Relaxed surfaces of HgBeTe2 (I-42d)

Miller indices refer to the conventional cell with roughly a = 6.2 Å, c = 11.9 Å. A slab's termination, or an adsorbate's site, needn't be the most stable one. Unless it was free, the lattice is the bulk crystal's, which may come from another functional.

A (114) slab (10 Be, 10 Hg and 20 Te atoms), relaxed in r2SCAN+rVV10 with the first 13 atoms held:
40
Lattice="8.6646 0 0 4.3323 10.4836 0 0 0 26.5813" pbc="T T F"
Te 4.107 9.079 11.042
Te 1.941 2.42 12.008
Hg 6.498 10.096 12.135
Be 10.831 10.096 12.135
Te 6.724 2.047 12.262
Te 4.558 5.871 13.227
Hg 4.332 3.064 13.354
Be 8.665 3.064 13.354
Te 8.439 5.499 13.481
Te 10.605 9.323 14.447
Be 6.498 6.516 14.574
Hg 10.831 6.516 14.574
Te 6.724 8.95 14.701
Te 10.495 9.64 6.945
Te 6.614 8.673 7.709
Hg 10.818 7.292 8.052
Te 8.872 2.579 8.152
Te 3.97 2.022 8.324
Hg 4.329 10.29 8.434
Be 8.599 10.076 8.518
Te 6.335 6.358 9.29
Hg 6.435 2.512 9.451
Be 2.115 2.924 9.613
Te 2.443 5.452 9.942
Te 8.905 9.446 10.837
Be 4.417 6.698 10.896
Hg 8.612 6.663 10.962
Te 8.795 2.398 15.709
Hg 4.382 10.068 15.743
Be 8.62 10.054 15.781
Te 4.315 2.008 15.969
Be 2.288 3.102 16.305
Te 6.22 5.387 16.777
Te 2.296 5.352 17.231
Be 4.313 6.62 17.492
Hg 8.437 6.772 17.542
Hg 6.819 1.633 18.112
Te 8.7 9.395 18.188
Te 4.412 8.797 18.396
Be 10.982 9.75 18.372
